Relaxed structures: Pm-3m SrTiO3(100) on Fm-3m SnF3(100)

5 cells of SrTiO3(100) on 2 of SnF3(100), with [02-1] along [001]; the film is strained by −0.5% and −0.5% in the plane and +0.5% along its normal. The learned potential PET-MAD placed the film on the substrate, for up to three pairs of terminations. DFT then relaxed up to 6 Å on each side of the interface, with the rest of the substrate held and the rest of the film rigid, and the same atoms of each slab alone.

The interface (60 F, 75 O, 20 Sn, 25 Sr and 25 Ti atoms), relaxed in r2SCAN+rVV10:
205
Lattice="6.1395 6.1395 0 -6.1395 6.1395 0 0 0 51.84" pbc="T T F"
F -0.054 0.199 6.59
F -0.054 6.338 6.59
F -1.433 4.386 8.247
F 1.417 4.397 8.21
F -1.433 10.525 8.247
F 1.417 10.536 8.21
Sn -3.058 8.767 8.273
Sn 3.082 8.767 8.273
Sn -0.009 5.793 8.419
Sn -0.009 11.933 8.419
F -4.74 7.168 8.882
F -1.421 7.159 8.92
F 1.4 7.168 8.882
F 4.718 7.159 8.92
F 0.011 5.295 10.342
F 0.011 11.434 10.342
F -3.071 9.187 10.416
F 3.069 9.187 10.416
Sn 0 0 12.445
F -1.668 1.667 12.445
F 1.668 1.667 12.445
Sn -3.07 3.07 12.445
Sn 3.07 3.07 12.445
F -4.472 4.472 12.445
F -1.667 4.472 12.445
F 1.667 4.472 12.445
F 4.472 4.472 12.445
Sn 0 6.14 12.445
F -1.667 7.807 12.445
F 1.667 7.807 12.445
F -3.07 3.07 14.428
F 3.07 3.07 14.428
F 0 0 14.803
F 0 6.14 14.803
Sn 0 0 16.787
F -1.402 1.402 16.787
F 1.402 1.402 16.787
Sn -3.07 3.07 16.787
Sn 3.07 3.07 16.787
F -4.737 4.737 16.787
F -1.402 4.737 16.787
F 1.402 4.737 16.787
F 4.737 4.737 16.787
Sn 0 6.14 16.787
F -1.402 7.542 16.787
F 1.402 7.542 16.787
F 0 0 18.77
F 0 6.14 18.77
F -3.07 3.07 19.145
F 3.07 3.07 19.145
Sn 0 0 21.128
F -1.667 1.667 21.128
F 1.667 1.667 21.128
Sn -3.07 3.07 21.128
Sn 3.07 3.07 21.128
F -4.472 4.472 21.128
F -1.667 4.472 21.128
F 1.667 4.472 21.128
F 4.472 4.472 21.128
Sn 0 6.14 21.128
F -1.667 7.807 21.128
F 1.667 7.807 21.128
F 3.071 3.21 23.104
F 3.17 9.055 23.108
F 0.181 2.922 23.156
F 5.166 6.452 23.412
F -0.918 6.264 23.505
F -4.353 6.688 23.787
F 0.899 7.98 24.343
Sn 0.247 1.497 24.426
F 1.188 5.136 24.65
Sn 2.624 9.091 25.208
Sn 3.14 4.435 25.283
Sn -0.148 6.511 25.276
F -1.256 2.351 25.394
F 2.879 6.891 25.591
F 1.448 2.663 25.7
F -1.558 7.907 25.733
F -1.52 5.074 25.805
F -6.019 6.08 25.777
O 0.574 7.15 27.052
O 2.127 4.853 27.26
Ti 2.732 6.836 27.634
O 3.075 8.644 27.639
O -0.397 9.923 27.631
Ti -2.228 4.618 27.735
O -4.108 5.056 27.681
Ti -1.155 8.241 27.719
Ti 0.259 11.803 27.702
Ti 1.286 3.171 27.75
O -0.444 3.813 27.845
O 4.433 6.23 27.85
O -2.882 8.703 27.9
O 0.758 1.347 27.957
O -1.725 6.281 28.049
O 2.387 6.795 29.51
Sr -1.116 1.976 29.561
O 1.436 3.364 29.625
O -2.349 4.313 29.62
Sr 3.847 4.441 29.582
Sr 0.134 5.669 29.628
Sr -3.555 6.906 29.635
O -0.817 8.155 29.603
Sr 1.44 9.363 29.551
O 0.201 11.666 29.626
O 0.774 1.356 31.517
O -1.672 6.248 31.507
O 4.449 6.264 31.486
O -2.889 8.691 31.514
O 3.221 8.685 31.545
Ti 1.376 3.216 31.567
O -0.45 3.801 31.572
Ti -2.309 4.432 31.562
O -4.131 5.028 31.595
O 2.027 5.026 31.632
Ti 2.584 6.88 31.578
O 0.78 7.465 31.641
Ti -1.052 8.132 31.559
O -0.46 9.946 31.629
Ti 0.148 11.79 31.551
Sr -1.065 1.96 33.51
O 1.391 3.188 33.51
O -2.293 4.416 33.51
Sr 3.847 4.416 33.51
Sr 0.163 5.644 33.51
Sr -3.521 6.872 33.51
O 2.619 6.872 33.51
O -1.065 8.1 33.51
Sr 1.391 9.328 33.51
O 0.163 11.783 33.51
O 0.777 1.346 35.471
Ti 1.391 3.188 35.471
O -0.451 3.802 35.471
Ti -2.293 4.416 35.471
O -4.135 5.03 35.471
O 2.005 5.03 35.471
O -1.679 6.258 35.471
O 4.461 6.258 35.471
Ti 2.619 6.872 35.471
O 0.777 7.486 35.471
Ti -1.065 8.1 35.471
O -2.907 8.714 35.471
O 3.233 8.714 35.471
O -0.451 9.941 35.471
Ti 0.163 11.783 35.471
Sr -1.065 1.96 37.432
O 1.391 3.188 37.432
O -2.293 4.416 37.432
Sr 3.847 4.416 37.432
Sr 0.163 5.644 37.432
Sr -3.521 6.872 37.432
O 2.619 6.872 37.432
O -1.065 8.1 37.432
Sr 1.391 9.328 37.432
O 0.163 11.783 37.432
O 0.777 1.346 39.392
Ti 1.391 3.188 39.392
O -0.451 3.802 39.392
Ti -2.293 4.416 39.392
O -4.135 5.03 39.392
O 2.005 5.03 39.392
O -1.679 6.258 39.392
O 4.461 6.258 39.392
Ti 2.619 6.872 39.392
O 0.777 7.486 39.392
Ti -1.065 8.1 39.392
O -2.907 8.714 39.392
O 3.233 8.714 39.392
O -0.451 9.941 39.392
Ti 0.163 11.783 39.392
Sr -1.067 1.963 41.292
O 1.392 3.186 41.332
O -2.292 4.414 41.332
Sr 3.845 4.419 41.292
Sr 0.161 5.647 41.292
Sr -3.522 6.875 41.292
O 2.62 6.87 41.332
O -1.064 8.098 41.332
Sr 1.389 9.33 41.292
O 0.164 11.782 41.332
O 0.777 1.345 43.303
Ti 1.382 3.189 43.347
O -0.451 3.799 43.303
Ti -2.302 4.417 43.347
O -4.135 5.027 43.303
O 2.005 5.029 43.303
O -1.679 6.257 43.303
O 4.461 6.255 43.303
Ti 2.61 6.873 43.347
O 0.777 7.483 43.303
Ti -1.074 8.101 43.347
O -2.907 8.711 43.303
O 3.233 8.713 43.303
O -0.451 9.941 43.303
Ti 0.154 11.785 43.347
Sr -1.073 1.964 45.053
Sr 3.839 4.42 45.053
Sr 0.155 5.647 45.053
Sr -3.528 6.875 45.053
Sr 1.383 9.331 45.053
O 1.392 3.185 45.254
O -2.291 4.413 45.254
O 2.62 6.868 45.254
O -1.063 8.096 45.254
O 0.165 11.78 45.254

The strained slab of Pm-3m SrTiO3(100) alone (75 O, 25 Sr and 25 Ti atoms), relaxed in r2SCAN+rVV10:
125
Lattice="6.1395 6.1395 0 -6.1395 6.1395 0 0 0 30.72" pbc="T T F"
O 0.82 1.353 6.574
O -0.407 3.806 6.574
O -4.091 5.034 6.573
O 2.048 5.037 6.574
O -1.635 6.265 6.574
O 4.505 6.263 6.574
O 0.821 7.49 6.573
O -2.863 8.718 6.573
O 3.276 8.721 6.575
O -0.408 9.949 6.574
Ti 1.337 3.146 6.657
Ti -2.347 4.374 6.657
Ti 2.565 6.83 6.657
Ti -1.119 8.058 6.657
Ti 0.109 11.741 6.657
Sr -1.084 1.936 8.397
Sr 3.828 4.392 8.397
Sr 0.144 5.621 8.397
Sr -3.539 6.849 8.396
Sr 1.372 9.303 8.397
O 1.405 3.178 8.503
O -2.279 4.407 8.503
O 2.632 6.862 8.503
O -1.051 8.09 8.503
O 0.177 11.774 8.503
O 0.789 1.332 10.466
Ti 1.372 3.169 10.477
O -0.441 3.79 10.465
Ti -2.312 4.397 10.478
O -4.125 5.018 10.466
O 2.017 5.016 10.466
O -1.667 6.244 10.466
O 4.47 6.246 10.465
Ti 2.6 6.852 10.478
O 0.786 7.474 10.465
Ti -1.084 8.08 10.478
O -2.897 8.702 10.466
O 3.245 8.7 10.465
O -0.439 9.928 10.466
Ti 0.144 11.764 10.478
Sr -1.065 1.945 12.409
O 1.391 3.173 12.409
O -2.293 4.401 12.409
Sr 3.847 4.401 12.409
Sr 0.163 5.629 12.409
Sr -3.521 6.857 12.409
O 2.619 6.857 12.409
O -1.065 8.085 12.409
Sr 1.391 9.313 12.409
O 0.163 11.769 12.409
O 0.777 1.331 14.37
Ti 1.391 3.173 14.37
O -0.451 3.787 14.37
Ti -2.293 4.401 14.37
O -4.135 5.015 14.37
O 2.005 5.015 14.37
O -1.679 6.243 14.37
O 4.461 6.243 14.37
Ti 2.619 6.857 14.37
O 0.777 7.471 14.37
Ti -1.065 8.085 14.37
O -2.907 8.699 14.37
O 3.233 8.699 14.37
O -0.451 9.927 14.37
Ti 0.163 11.769 14.37
Sr -1.065 1.945 16.331
O 1.391 3.173 16.331
O -2.293 4.401 16.331
Sr 3.847 4.401 16.331
Sr 0.163 5.629 16.331
Sr -3.521 6.857 16.331
O 2.619 6.857 16.331
O -1.065 8.085 16.331
Sr 1.391 9.313 16.331
O 0.163 11.769 16.331
O 0.777 1.331 18.291
Ti 1.391 3.173 18.291
O -0.451 3.787 18.291
Ti -2.293 4.401 18.291
O -4.135 5.015 18.291
O 2.005 5.015 18.291
O -1.679 6.243 18.291
O 4.461 6.243 18.291
Ti 2.619 6.857 18.291
O 0.777 7.471 18.291
Ti -1.065 8.085 18.291
O -2.907 8.699 18.291
O 3.233 8.699 18.291
O -0.451 9.927 18.291
Ti 0.163 11.769 18.291
Sr -1.066 1.948 20.192
O 1.392 3.172 20.232
O -2.292 4.399 20.232
Sr 3.845 4.404 20.192
Sr 0.161 5.632 20.192
Sr -3.522 6.86 20.192
O 2.62 6.855 20.232
O -1.064 8.083 20.232
Sr 1.389 9.316 20.192
O 0.164 11.767 20.232
O 0.777 1.33 22.202
Ti 1.382 3.175 22.246
O -0.451 3.784 22.202
Ti -2.302 4.403 22.246
O -4.135 5.012 22.202
O 2.005 5.014 22.202
O -1.679 6.242 22.202
O 4.461 6.24 22.202
Ti 2.61 6.859 22.246
O 0.777 7.468 22.202
Ti -1.074 8.086 22.246
O -2.907 8.696 22.202
O 3.233 8.698 22.202
O -0.451 9.926 22.202
Ti 0.154 11.77 22.246
Sr -1.072 1.949 23.952
Sr 3.839 4.405 23.952
Sr 0.155 5.633 23.952
Sr -3.528 6.861 23.952
Sr 1.383 9.316 23.952
O 1.393 3.17 24.154
O -2.291 4.398 24.154
O 2.62 6.854 24.154
O -1.063 8.082 24.154
O 0.165 11.765 24.154

The strained slab of Pm-3m SrTiO3(100) alone (75 O, 25 Sr and 25 Ti atoms), relaxed in r2SCAN+rVV10:
125
Lattice="6.1395 6.1395 0 -6.1395 6.1395 0 0 0 30.72" pbc="T T F"
O 1.793 2.444 6.562
O -1.891 3.672 6.562
O 3.021 6.128 6.562
O -0.663 7.355 6.562
O 0.565 11.039 6.562
Sr -0.664 1.216 6.767
Sr 0.564 4.9 6.767
Sr -3.119 6.128 6.767
Sr 1.792 8.583 6.767
Sr -1.891 9.811 6.767
Ti 1.793 2.444 8.475
O -0.049 3.058 8.519
Ti -1.891 3.672 8.475
O -3.733 4.286 8.519
O 2.407 4.286 8.519
O -1.277 5.513 8.519
O 4.862 5.514 8.519
Ti 3.021 6.128 8.475
O -4.961 6.741 8.519
O 1.179 6.741 8.519
Ti -0.663 7.356 8.476
O -2.505 7.969 8.519
O 3.635 7.97 8.519
O -0.049 9.197 8.519
Ti 0.565 11.04 8.475
Sr -0.663 1.215 10.526
O 1.793 2.444 10.483
O -1.891 3.672 10.483
Sr 0.565 4.9 10.526
Sr -3.118 6.127 10.526
O 3.021 6.128 10.483
O -0.663 7.355 10.483
Sr 1.793 8.583 10.526
Sr -1.891 9.811 10.526
O 0.565 11.039 10.483
Ti 1.793 2.444 12.431
O -0.049 3.058 12.431
Ti -1.89 3.672 12.431
O -3.732 4.285 12.431
O 2.407 4.285 12.431
O -1.276 5.513 12.431
O 4.863 5.513 12.431
Ti 3.021 6.127 12.431
O -4.96 6.741 12.431
O 1.179 6.741 12.431
Ti -0.663 7.355 12.431
O -2.504 7.969 12.431
O 3.635 7.969 12.431
O -0.049 9.197 12.431
Ti 0.565 11.039 12.431
Sr -0.662 1.216 14.391
O 1.793 2.444 14.391
O -1.89 3.672 14.391
Sr 0.565 4.899 14.391
Sr -3.118 6.127 14.391
O 3.021 6.127 14.391
O -0.663 7.355 14.391
Sr 1.793 8.583 14.391
Sr -1.89 9.811 14.391
O 0.565 11.039 14.391
Ti 1.793 2.444 16.352
O -0.049 3.058 16.352
Ti -1.89 3.672 16.352
O -3.732 4.285 16.352
O 2.407 4.285 16.352
O -1.276 5.513 16.352
O 4.863 5.513 16.352
Ti 3.021 6.127 16.352
O -4.96 6.741 16.352
O 1.179 6.741 16.352
Ti -0.663 7.355 16.352
O -2.504 7.969 16.352
O 3.635 7.969 16.352
O -0.049 9.197 16.352
Ti 0.565 11.039 16.352
Sr -0.662 1.216 18.313
O 1.793 2.444 18.313
O -1.89 3.672 18.313
Sr 0.565 4.899 18.313
Sr -3.118 6.127 18.313
O 3.021 6.127 18.313
O -0.663 7.355 18.313
Sr 1.793 8.583 18.313
Sr -1.89 9.811 18.313
O 0.565 11.039 18.313
Ti 1.762 2.45 20.24
Ti -1.921 3.678 20.24
Ti 2.99 6.134 20.24
Ti -0.693 7.362 20.24
Ti 0.535 11.045 20.24
O -0.033 3.054 20.259
O -3.717 4.282 20.259
O 2.429 4.28 20.257
O -1.255 5.508 20.257
O 4.879 5.51 20.259
O -4.939 6.736 20.257
O 1.195 6.737 20.259
O -2.489 7.965 20.259
O 3.657 7.964 20.257
O -0.027 9.192 20.257
O 1.808 2.44 22.214
O -1.875 3.668 22.214
O 3.036 6.124 22.214
O -0.648 7.352 22.214
O 0.58 11.036 22.214
Sr -0.688 1.222 22.312
Sr 0.54 4.906 22.312
Sr -3.143 6.134 22.312
Sr 1.768 8.59 22.312
Sr -1.915 9.818 22.312
Ti 1.739 2.455 24.058
Ti -1.945 3.683 24.058
Ti 2.967 6.139 24.058
Ti -0.717 7.367 24.058
Ti 0.511 11.051 24.058
O -0.007 3.05 24.15
O -3.691 4.277 24.15
O 2.449 4.279 24.151
O -1.235 5.507 24.151
O 4.904 5.505 24.15
O -4.919 6.734 24.151
O 1.22 6.733 24.15
O -2.463 7.961 24.15
O 3.676 7.962 24.151
O -0.007 9.19 24.151
